Relaxed structures from a DFT study of an O vacancy near the interface of amorphous HfO2 on amorphous InGa3Zn2O8

They can include metastable forms and reference structures, such as a clean host or a free molecule. Learned potentials proposed many of the starting structures, and made any amorphous part.

A reaction's end (Ga30H2Hf40In10O159Zn20, charge +2), relaxed in r2SCAN:
261
Lattice="11 0 0 0 11 0 0 0 25.96" pbc="T T T"
O 6.249 8.386 0.048
Ga 0.904 4.834 0.124
O 0.703 1.345 0.427
Ga 1.774 9.377 0.54
O 4.232 0 0.668
O 4.639 5.776 0.838
O 0.387 8.15 0.912
O 3.397 8.457 0.921
Zn 4.753 1.876 0.96
O 10.233 5.868 0.978
In 9.853 2.332 1.087
O 7.726 10.052 1.266
H 7.707 4.198 1.52
Zn 7.276 0.891 1.644
O 7.436 5.131 1.629
O 1.85 5.496 1.618
In 9.82 9.799 1.779
Zn 6.953 8.344 1.873
O 1.095 10.375 1.973
O 6.263 2.592 2.135
Zn 5.512 4.426 2.085
Ga 4.418 9.805 2.1
Ga 1.437 1.288 2.191
O 3.171 2.06 2.215
Ga 0.582 6.749 2.245
O 8.771 7.774 2.323
O 0.528 3.038 2.449
O 9.402 0.814 2.479
Ga 8.967 5.89 2.523
In 3.504 6.766 2.483
H 8.802 3.352 2.624
Zn 2.596 3.855 2.725
O 5.214 8.111 2.881
O 5.747 0.06 2.96
O 1.748 7.821 3.157
O 4.204 4.901 3.42
O 10.595 5.778 3.525
O 3.341 10.168 3.541
Zn 4.058 1.021 3.749
Zn 7.589 2.735 3.691
Ga 1.51 9.63 3.746
O 10.281 9.569 3.918
Ga 0.197 4.079 3.984
O 1.167 0.756 4.094
O 8.155 6.053 4.233
In 10.087 0.75 4.525
Ga 6.699 10.686 4.466
O 1.902 4.323 4.59
In 8.974 8.004 4.556
O 7.055 8.919 4.672
Ga 5.398 7.9 4.756
O 8.004 0.99 4.916
O 3.496 6.919 4.9
O 10.155 2.997 5.028
O 6.564 3.572 5.026
Ga 3.479 5.069 5.216
O 3.656 2.006 5.282
Ga 7.215 5.173 5.527
O 1.59 9.281 5.592
O 5.937 6.456 5.715
O 5.845 0.26 5.979
In 1.905 1.213 6.056
Zn 5.059 2.899 6.194
Ga 2.757 8.028 6.169
O 4.573 8.689 6.374
O 10.805 0.293 6.541
O 9.722 7.883 6.467
Zn 0.024 9.274 6.738
Ga 7.454 1.09 6.796
Ga 10.406 3.389 6.825
O 4.106 4.545 6.861
Ga 4.748 10.374 7.145
O 7.952 5.154 7.234
O 1.026 2.637 7.305
O 10.539 5.141 7.29
Zn 5.665 7.181 7.442
O 3.023 10.978 7.397
O 6.314 2.326 7.565
O 9.07 2.278 7.565
Ga 9.108 6.596 7.643
O 2.02 7.431 7.732
O 8.325 10.71 7.747
Ga 9.928 0.591 8.216
O 7.416 7.618 8.233
Zn 0.913 5.869 8.32
O 5.81 10.416 8.615
In 7.686 3.601 8.683
O 0.382 9.82 8.668
Ga 4.194 4.658 8.819
O 4.542 6.645 8.903
Ga 7.451 9.395 8.863
Ga 2.198 10.322 8.926
Zn 1.752 2.659 9.018
O 3.757 2.853 9.13
Zn 5.455 1.542 9.188
O 10.203 6.892 9.218
Ga 2.852 7.383 9.472
O 6.009 4.616 9.59
O 2.368 5.455 9.609
O 3.477 9.17 9.573
O 1.931 0.775 9.964
O 9.903 0.993 10.036
Ga 10.714 8.69 10.038
O 7.172 2.037 10.078
O 8.939 9.325 10.131
In 6.319 6.629 10.224
O 8.862 4.16 10.432
O 6.421 8.819 10.483
O 1.341 7.841 10.607
Ga 9.554 5.868 10.694
Ga 4.869 9.882 10.697
O 4.822 0.703 10.778
O 1.131 3.136 10.761
Ga 8.301 0.921 11.013
Zn 0.483 0.449 11.153
In 3.295 1.99 11.212
O 8.15 6.859 11.198
Ga 1.844 4.791 11.437
Zn 7.213 3.463 11.544
O 3.556 4.022 11.667
O 10.973 5.316 11.697
Ga 7.947 8.802 11.701
O 5.056 6.687 11.881
O 0.08 9.6 11.859
In 10.26 3.143 12.024
O 7.682 10.673 12.21
O 4.52 9.37 12.406
O 8.339 2.099 12.495
Ga 4.728 5.059 12.537
Ga 1.137 8.037 12.506
O 10.959 1.288 12.822
O 2.111 6.319 12.827
O 2.787 0.926 12.924
O 6.255 4.148 12.972
Zn 5.689 8.054 13.205
O 1.294 3.72 13.321
O 10.587 7.401 13.412
O 7.591 8.241 13.397
Zn 10.364 10.402 13.47
Zn 3.447 10.219 13.639
O 9.713 4.188 13.824
Hf 0.251 5.516 13.881
Hf 7.405 0.801 14.083
Hf 1.542 1.934 14.1
O 2.102 8.614 14.072
O 4.305 5.229 14.384
Zn 8.918 7.434 14.538
O 5.716 2.026 14.693
Hf 3.182 6.913 14.713
O 8.918 10.67 14.732
Hf 5.771 4.019 15.033
O 4.92 7.934 14.982
O 0.541 10.814 15.051
O 8.448 2.131 15.338
O 6.118 10.614 15.262
O 1.67 5.653 15.374
O 3.008 2.417 15.5
O 3.302 10.562 15.538
O 7.36 5.058 15.606
O 10.087 5.941 15.63
O 0.361 2.228 15.746
Hf 9.16 4.065 15.825
Hf 9.934 0.849 16.096
Hf 4.597 0.983 16.098
Hf 1.564 9.462 16.148
O 7.952 7.852 16.172
Hf 6.176 8.86 16.411
O 2.695 7.663 16.606
O 10.998 8.107 16.705
O 5.419 3.964 17.021
Hf 1.827 2.991 17.147
O 10.973 4.125 17.086
Hf 0.7 6.209 17.081
O 10.141 10.383 17.491
O 5.956 1.219 17.594
O 5.488 7.196 17.559
O 8.457 4.278 17.746
Hf 9.148 8.493 17.732
Hf 6.871 5.641 17.782
O 9.525 1.841 17.877
O 3.502 1.875 17.888
O 4.953 9.724 17.916
O 7.512 9.712 17.872
O 2.162 10.069 17.906
O 2.201 4.817 18.025
Hf 3.696 8.086 18.417
O 1.05 1.771 18.564
O 8.259 6.851 18.696
Hf 5.288 2.853 18.769
Hf 10.063 3.653 18.911
O 10.775 5.766 18.93
O 1.668 7.51 18.998
Hf 10.087 0.424 19.234
Hf 6.415 10.937 19.173
Hf 2.684 0.492 19.299
O 6.099 4.774 19.415
O 10.151 8.438 19.546
O 3.85 6.454 19.66
O 6.922 2.104 19.784
Hf 1.801 5.615 19.919
O 4.64 0.93 19.99
O 3.274 9.414 20.099
O 8.368 10.81 20.099
O 0.782 10.791 20.188
O 0.753 3.894 20.345
O 8.893 4.54 20.32
O 4.191 3.441 20.406
Hf 9.483 6.517 20.443
O 9.867 2.082 20.457
Hf 0.984 8.774 20.5
O 6.142 9.735 20.884
O 2.384 1.573 21.139
Hf 4.767 5.321 21.126
Hf 7.618 3.251 21.26
O 0.418 6.795 21.294
O 8.06 7.689 21.323
Hf 0.581 2.269 21.506
O 2.688 5.606 21.756
Hf 4.394 9.04 21.84
Hf 8.086 9.642 21.766
Hf 4.243 1.979 21.941
O 10.258 9.458 21.928
O 6.651 4.905 21.98
O 5.299 7.173 21.991
O 2.293 8.447 22.161
O 6.247 2.137 22.512
O 4.283 10.948 22.53
O 9.139 5.759 22.57
O 8.726 2.769 22.913
O 4.25 3.936 22.87
Hf 7.216 6.696 22.919
O 0.529 3.443 23.134
Hf 1.644 6.776 23.06
O 0.425 0.925 23.235
O 7.073 8.751 23.425
O 8.644 10.749 23.475
Hf 10.653 10.146 23.713
Hf 9.705 4.308 23.806
O 3.197 1.7 24.019
O 0.35 8.212 23.999
O 4.256 8.904 24.029
Hf 7.126 2.237 24.392
O 5.729 5.976 24.442
O 0.29 5.792 24.528
O 3.068 6.327 24.476
Hf 3.939 10.851 24.547
Hf 1.314 2.132 24.654
Hf 4.144 4.46 24.71
O 6.098 0.334 24.755
O 8.355 6.831 24.807
O 8.02 4.026 24.956
O 1.916 10.32 24.951
Hf 7.484 9.908 25.071
O 5.44 3.036 25.431
Hf 10.164 7.365 25.376
Hf 4.587 7.461 25.37
O 10.676 3.496 25.543
O 2.354 3.792 25.458
O 9.594 9.447 25.488
Zn 7.157 5.582 25.698
O 8.267 1.418 25.901

A reaction's end (Ga30H2Hf40In10O159Zn20, charge +2), relaxed in r2SCAN:
261
Lattice="11 0 0 0 11 0 0 0 25.96" pbc="T T T"
O 6.257 8.408 0.026
Ga 0.905 4.832 0.13
O 0.781 1.321 0.372
Ga 1.779 9.377 0.54
O 4.293 0.02 0.677
O 4.545 5.787 0.796
In 9.9 2.19 0.907
O 0.441 8.112 0.871
O 3.416 8.476 0.919
Zn 4.762 1.906 0.965
O 10.228 5.867 0.957
O 7.709 9.989 1.307
O 1.836 5.472 1.643
Zn 7.312 0.852 1.656
O 7.287 5.679 1.698
Zn 7.008 8.097 1.799
In 9.793 9.798 1.811
O 1.029 10.383 1.958
O 6.306 2.632 2.096
Zn 5.701 4.614 2.054
Ga 4.465 9.8 2.085
Ga 1.427 1.31 2.185
O 3.168 2.066 2.223
Ga 0.547 6.738 2.236
O 0.42 2.988 2.397
O 8.899 7.837 2.413
O 9.311 0.914 2.457
H 8.35 3.666 2.514
Ga 8.919 5.926 2.523
In 3.48 6.795 2.457
Zn 2.712 3.891 2.678
O 5.233 8.121 2.873
O 5.758 0.118 3.035
H 8.905 3.525 3.009
O 1.695 7.829 3.159
O 4.291 4.934 3.39
O 10.574 5.726 3.494
O 3.318 10.161 3.485
Ga 1.476 9.646 3.733
Zn 3.973 0.984 3.786
Zn 6.874 2.392 3.879
Ga 0.259 4.065 3.939
O 10.247 9.669 3.963
O 1.153 0.774 4.081
O 8.194 6.054 4.311
In 10.048 0.827 4.505
O 1.97 4.316 4.509
Ga 6.67 10.587 4.524
In 8.997 8.022 4.59
Ga 5.374 7.848 4.747
O 7.04 8.849 4.758
O 7.936 0.971 4.935
O 3.475 6.94 4.86
O 10.18 3.016 5.001
O 6.42 3.585 5.187
Ga 3.543 5.088 5.18
O 3.628 1.968 5.329
Ga 7.207 5.165 5.543
O 1.59 9.309 5.583
O 5.859 6.389 5.72
O 5.816 0.227 6.011
In 1.858 1.182 6.073
Ga 2.741 8.034 6.155
Zn 4.913 2.897 6.374
O 4.556 8.67 6.38
O 10.776 0.312 6.533
O 9.743 7.894 6.491
Zn 0.024 9.302 6.736
Ga 7.407 1.068 6.832
Ga 10.383 3.399 6.809
O 3.989 4.571 6.89
Ga 4.72 10.344 7.181
O 0.994 2.635 7.307
O 10.534 5.149 7.275
O 7.943 5.152 7.252
Zn 5.659 7.175 7.439
O 3.001 10.966 7.414
O 9.041 2.287 7.55
O 6.278 2.3 7.612
Ga 9.108 6.592 7.643
O 2.01 7.44 7.722
O 8.313 10.71 7.761
Ga 9.911 0.611 8.213
O 7.408 7.617 8.222
Zn 0.913 5.872 8.301
O 5.8 10.403 8.638
In 7.663 3.6 8.695
O 0.369 9.828 8.67
Ga 4.155 4.678 8.849
O 4.534 6.66 8.912
Ga 7.444 9.385 8.872
Ga 2.181 10.322 8.946
Zn 1.735 2.665 9.013
O 3.741 2.855 9.117
Zn 5.447 1.533 9.23
O 10.2 6.887 9.219
Ga 2.842 7.393 9.465
O 5.985 4.619 9.586
O 2.358 5.463 9.607
O 3.47 9.175 9.578
O 1.915 0.782 9.97
O 9.894 1.002 10.033
Ga 10.704 8.687 10.034
O 7.166 2.041 10.1
O 8.932 9.323 10.134
In 6.31 6.624 10.229
O 8.854 4.157 10.436
O 6.418 8.809 10.492
O 1.336 7.848 10.601
Ga 9.55 5.864 10.695
Ga 4.867 9.876 10.703
O 4.8 0.697 10.8
O 1.133 3.142 10.762
Ga 8.299 0.919 11.022
Zn 0.468 0.445 11.155
In 3.272 1.996 11.213
O 8.145 6.856 11.196
Ga 1.842 4.799 11.441
Zn 7.226 3.463 11.568
O 3.559 4.03 11.646
O 10.969 5.314 11.695
Ga 7.946 8.797 11.706
O 5.057 6.682 11.891
O 0.071 9.599 11.856
In 10.266 3.14 12.027
O 7.674 10.67 12.212
O 4.517 9.36 12.409
O 8.348 2.093 12.505
Ga 4.726 5.053 12.541
Ga 1.135 8.039 12.502
O 10.965 1.288 12.825
O 2.108 6.319 12.818
O 2.789 0.926 12.927
O 6.249 4.141 12.981
Zn 5.692 8.049 13.21
O 1.299 3.721 13.32
O 10.586 7.402 13.406
O 7.594 8.237 13.4
Zn 10.365 10.397 13.473
Zn 3.448 10.219 13.639
O 9.714 4.186 13.821
Hf 0.249 5.517 13.879
Hf 7.406 0.799 14.089
Hf 1.55 1.935 14.105
O 2.103 8.613 14.065
O 4.295 5.224 14.384
Zn 8.922 7.432 14.542
O 5.721 2.024 14.703
Hf 3.183 6.917 14.71
O 8.917 10.666 14.733
Hf 5.758 4.015 15.044
O 4.922 7.929 14.984
O 0.54 10.806 15.045
O 8.456 2.13 15.338
O 6.118 10.609 15.261
O 1.668 5.659 15.366
O 3.021 2.423 15.499
O 3.299 10.563 15.536
O 7.351 5.056 15.604
O 10.083 5.943 15.623
O 0.38 2.212 15.755
Hf 9.152 4.069 15.819
Hf 9.938 0.846 16.096
Hf 4.601 0.975 16.104
Hf 1.564 9.461 16.149
O 7.953 7.85 16.172
Hf 6.179 8.857 16.413
O 2.7 7.666 16.601
O 10.998 8.105 16.7
O 5.417 3.968 17.031
Hf 1.836 2.99 17.148
O 10.977 4.124 17.071
Hf 0.702 6.209 17.077
O 10.143 10.38 17.488
O 5.963 1.217 17.594
O 5.491 7.195 17.562
O 8.458 4.277 17.74
Hf 9.15 8.491 17.732
Hf 6.872 5.64 17.789
O 9.53 1.837 17.873
O 3.508 1.87 17.887
O 4.952 9.727 17.908
O 7.513 9.709 17.873
O 2.155 10.076 17.903
O 2.207 4.82 18.017
Hf 3.701 8.085 18.417
O 1.056 1.78 18.572
O 8.261 6.851 18.696
Hf 5.293 2.848 18.774
Hf 10.071 3.651 18.899
O 10.778 5.766 18.918
O 1.675 7.509 18.989
Hf 10.087 0.419 19.233
Hf 6.422 10.936 19.178
Hf 2.692 0.489 19.3
O 6.112 4.769 19.425
O 10.156 8.439 19.54
O 3.861 6.462 19.669
O 6.93 2.1 19.78
Hf 1.808 5.617 19.912
O 4.65 0.928 19.988
O 3.278 9.418 20.09
O 8.372 10.806 20.099
O 0.786 10.798 20.189
O 0.757 3.896 20.33
O 8.899 4.539 20.304
O 9.867 2.083 20.446
O 4.201 3.441 20.41
Hf 9.489 6.515 20.44
Hf 0.991 8.775 20.494
O 6.149 9.726 20.886
O 2.396 1.576 21.134
Hf 4.776 5.321 21.14
Hf 7.628 3.26 21.247
O 0.429 6.793 21.28
O 8.071 7.682 21.329
Hf 0.589 2.263 21.481
O 2.691 5.591 21.745
Hf 4.399 9.034 21.84
Hf 8.097 9.632 21.769
Hf 4.252 1.982 21.943
O 10.272 9.46 21.915
O 6.664 4.902 21.989
O 5.307 7.165 22.018
O 2.306 8.441 22.146
O 6.257 2.132 22.502
O 9.156 5.743 22.548
O 4.282 10.944 22.523
O 8.733 2.771 22.898
O 4.271 3.945 22.878
Hf 7.233 6.689 22.941
Hf 1.66 6.769 23.049
O 0.547 3.446 23.105
O 0.45 0.924 23.221
O 7.112 8.748 23.442
O 8.671 10.744 23.468
Hf 10.667 10.147 23.7
Hf 9.72 4.306 23.789
O 3.238 1.702 24.005
O 0.358 8.211 23.97
O 4.276 8.904 24.017
Hf 7.121 2.22 24.368
O 3.105 6.334 24.429
O 0.317 5.783 24.518
O 5.789 5.954 24.488
Hf 3.966 10.838 24.544
Hf 1.368 2.152 24.606
O 6.106 0.328 24.722
Hf 4.175 4.476 24.727
O 8.395 6.79 24.782
O 1.954 10.305 24.948
O 8.074 3.963 24.987
Hf 7.507 9.923 25.092
O 5.46 3.026 25.429
Hf 4.619 7.449 25.359
Hf 10.191 7.363 25.355
O 10.709 3.482 25.508
O 2.374 3.806 25.458
O 9.615 9.448 25.502
O 8.266 1.296 25.843
Zn 7.262 5.511 25.766

A reaction's end (Ga30H2Hf40In10O159Zn20, charge +2), relaxed in r2SCAN:
261
Lattice="11 0 0 0 11 0 0 0 25.96" pbc="T T T"
O 6.168 8.427 0.04
Ga 0.846 4.83 0.147
O 0.617 1.327 0.436
Ga 1.743 9.397 0.547
O 4.196 0.006 0.657
O 4.437 5.778 0.774
Zn 4.665 1.898 0.903
O 0.411 8.121 0.868
O 3.361 8.468 0.92
O 10.184 5.862 0.965
In 9.767 2.312 1.065
O 7.701 9.95 1.292
Zn 7.223 0.823 1.674
O 1.763 5.453 1.683
O 7.163 5.8 1.697
Zn 6.988 8.031 1.782
In 9.761 9.803 1.812
Zn 5.575 4.618 1.936
O 1.006 10.374 1.986
O 6.1 2.669 2.056
Ga 4.426 9.776 2.066
Ga 1.356 1.296 2.202
O 3.086 2.046 2.176
Ga 0.497 6.778 2.233
O 8.905 7.808 2.397
O 0.367 2.998 2.458
Ga 8.861 5.851 2.501
In 3.433 6.76 2.488
O 9.23 0.892 2.572
H 8.759 3.747 2.55
Zn 2.666 3.848 2.69
O 5.759 0.066 2.907
O 5.172 8.081 2.869
O 1.694 7.819 3.165
Zn 7.414 3.162 3.308
O 4.236 4.879 3.387
O 10.543 5.804 3.525
O 3.309 10.203 3.482
Zn 4.078 1.031 3.697
Ga 1.492 9.624 3.744
Ga 0.222 4.158 3.889
O 10.31 9.589 3.957
O 1.1 0.815 4.111
O 8.186 6.062 4.301
Ga 6.707 10.633 4.407
In 10.034 0.637 4.6
O 1.895 4.234 4.564
In 8.995 8.004 4.573
Ga 5.402 7.831 4.718
O 7.025 8.864 4.709
O 3.44 6.819 4.892
O 6.845 3.507 5.046
O 10.121 3.152 5.131
H 9.161 3.32 5.094
O 8.049 0.655 5.196
O 3.696 2.132 5.171
Ga 3.509 4.961 5.188
Ga 7.251 5.195 5.585
O 1.606 9.275 5.592
O 5.897 6.394 5.724
O 5.619 0.258 5.77
In 1.973 1.3 6.001
Zn 5.225 2.811 6.095
Ga 2.716 7.951 6.132
O 4.538 8.614 6.335
O 9.732 7.973 6.5
O 10.923 0.405 6.611
O 4.211 4.448 6.814
Zn 0.059 9.352 6.777
Ga 7.195 0.634 6.934
Ga 10.609 3.536 6.999
Ga 4.667 10.315 7.026
O 1.264 2.822 7.244
O 10.678 5.315 7.216
O 8.065 5.146 7.251
O 3.028 0.033 7.383
Zn 5.703 7.238 7.415
O 6.435 2.226 7.517
Ga 9.183 6.629 7.644
O 9.379 2.463 7.798
O 2.06 7.468 7.761
O 8.515 10.681 7.868
O 7.462 7.593 8.239
O 6.063 10.471 8.213
Ga 10.002 0.718 8.269
Zn 0.957 5.95 8.42
In 7.762 3.549 8.668
Ga 4.265 4.645 8.746
O 0.446 9.82 8.705
O 4.592 6.634 8.864
Ga 7.571 9.357 8.88
Ga 2.247 10.33 8.919
Zn 1.828 2.651 9.02
O 3.826 2.855 9.147
Zn 5.475 1.613 9.152
O 10.24 6.9 9.265
O 6.067 4.596 9.507
Ga 2.934 7.394 9.47
O 3.594 9.193 9.494
O 2.432 5.463 9.627
O 1.979 0.781 9.968
O 9.94 0.98 10.126
O 7.189 2.027 10.091
Ga 10.782 8.704 10.075
In 6.359 6.603 10.171
O 8.993 9.283 10.202
O 6.433 8.871 10.409
O 8.878 4.16 10.478
O 4.838 0.633 10.646
O 1.444 7.876 10.614
O 1.152 3.141 10.735
Ga 9.563 5.872 10.732
Ga 4.865 9.835 10.777
Ga 8.308 0.902 11.038
Zn 0.547 0.447 11.182
In 3.369 1.968 11.212
O 8.136 6.851 11.204
Ga 1.88 4.777 11.436
Zn 7.265 3.463 11.569
O 3.584 3.994 11.686
O 0.011 5.321 11.691
Ga 7.945 8.793 11.716
O 5.094 6.684 11.831
O 0.15 9.599 11.879
In 10.291 3.118 12.008
O 7.641 10.659 12.217
O 8.359 2.074 12.517
Ga 4.753 5.065 12.519
Ga 1.181 8.025 12.518
O 4.521 9.325 12.454
O 0.011 1.288 12.846
O 2.142 6.314 12.835
O 2.853 0.919 12.923
O 6.261 4.136 12.97
Zn 5.709 7.99 13.23
O 1.323 3.719 13.308
O 10.605 7.395 13.391
O 7.601 8.222 13.404
Zn 10.4 10.394 13.48
Zn 3.458 10.199 13.69
O 9.734 4.171 13.808
Hf 0.262 5.505 13.87
Hf 7.421 0.792 14.097
Hf 1.6 1.945 14.099
O 2.119 8.605 14.093
O 4.316 5.241 14.36
Zn 8.941 7.434 14.553
O 5.741 2.017 14.695
Hf 3.182 6.902 14.735
O 8.939 10.663 14.73
Hf 5.746 4.007 15.038
O 4.919 7.926 14.99
O 0.548 10.781 15.059
O 8.479 2.124 15.342
O 6.121 10.604 15.271
O 1.665 5.639 15.376
O 3.063 2.455 15.49
O 7.336 5.053 15.59
O 10.075 5.944 15.605
O 3.294 10.577 15.565
O 0.43 2.188 15.75
Hf 9.134 4.076 15.808
Hf 9.961 0.844 16.1
Hf 4.609 0.985 16.108
O 7.945 7.855 16.171
Hf 1.553 9.444 16.171
Hf 6.17 8.855 16.43
O 2.689 7.653 16.62
O 10.984 8.094 16.706
O 5.407 3.955 17.025
Hf 1.838 2.991 17.146
O 10.953 4.11 17.059
Hf 0.679 6.193 17.08
O 10.136 10.375 17.495
O 5.956 1.214 17.605
O 5.474 7.188 17.564
O 8.44 4.271 17.73
Hf 9.134 8.489 17.738
Hf 6.849 5.631 17.793
O 9.526 1.828 17.878
O 3.499 1.862 17.88
O 4.944 9.718 17.93
O 7.501 9.705 17.887
O 2.148 10.063 17.919
O 2.178 4.821 18.023
Hf 3.679 8.084 18.436
O 1.055 1.788 18.566
O 8.233 6.846 18.698
Hf 5.275 2.846 18.783
Hf 10.05 3.644 18.901
O 10.745 5.76 18.914
O 1.645 7.511 19.001
Hf 10.048 0.41 19.249
Hf 6.391 10.928 19.192
Hf 2.663 0.497 19.303
O 6.081 4.766 19.422
O 10.12 8.436 19.549
O 3.83 6.452 19.665
O 6.904 2.101 19.797
Hf 1.77 5.617 19.919
O 4.619 0.933 19.991
O 3.252 9.415 20.104
O 8.334 10.805 20.115
O 0.756 10.791 20.181
O 0.722 3.897 20.344
O 8.867 4.529 20.304
O 4.163 3.44 20.403
Hf 9.445 6.508 20.447
O 9.851 2.076 20.453
Hf 0.955 8.775 20.501
O 6.111 9.725 20.896
O 2.355 1.573 21.141
Hf 4.732 5.319 21.143
Hf 7.593 3.26 21.269
O 0.38 6.788 21.281
O 8.036 7.68 21.343
Hf 0.555 2.271 21.512
O 2.65 5.603 21.746
Hf 8.054 9.633 21.788
Hf 4.359 9.038 21.853
O 10.223 9.47 21.925
Hf 4.208 1.988 21.951
O 6.618 4.903 21.99
O 5.261 7.166 22.02
O 2.254 8.442 22.151
O 6.211 2.141 22.515
O 4.251 10.955 22.527
O 9.105 5.733 22.562
O 8.693 2.763 22.918
O 4.209 3.947 22.864
Hf 7.184 6.686 22.95
O 0.499 3.441 23.142
Hf 1.597 6.77 23.052
O 0.387 0.93 23.235
O 7.045 8.746 23.444
O 8.612 10.748 23.491
Hf 10.619 10.149 23.718
Hf 9.674 4.301 23.814
O 3.153 1.704 24.02
O 0.31 8.209 23.974
O 4.191 8.91 24.02
Hf 7.074 2.222 24.392
O 3.039 6.332 24.423
O 0.262 5.784 24.529
O 5.726 5.962 24.492
Hf 3.902 10.852 24.543
O 6.061 0.325 24.748
Hf 1.27 2.124 24.669
Hf 4.094 4.475 24.713
O 8.337 6.818 24.795
O 8.002 3.99 24.98
O 1.866 10.345 24.957
Hf 7.45 9.902 25.105
O 5.389 3.029 25.381
Hf 10.142 7.368 25.367
Hf 4.547 7.455 25.355
O 10.635 3.483 25.549
O 2.305 3.792 25.473
O 9.576 9.447 25.496
Zn 7.203 5.529 25.77
O 8.184 1.371 25.941
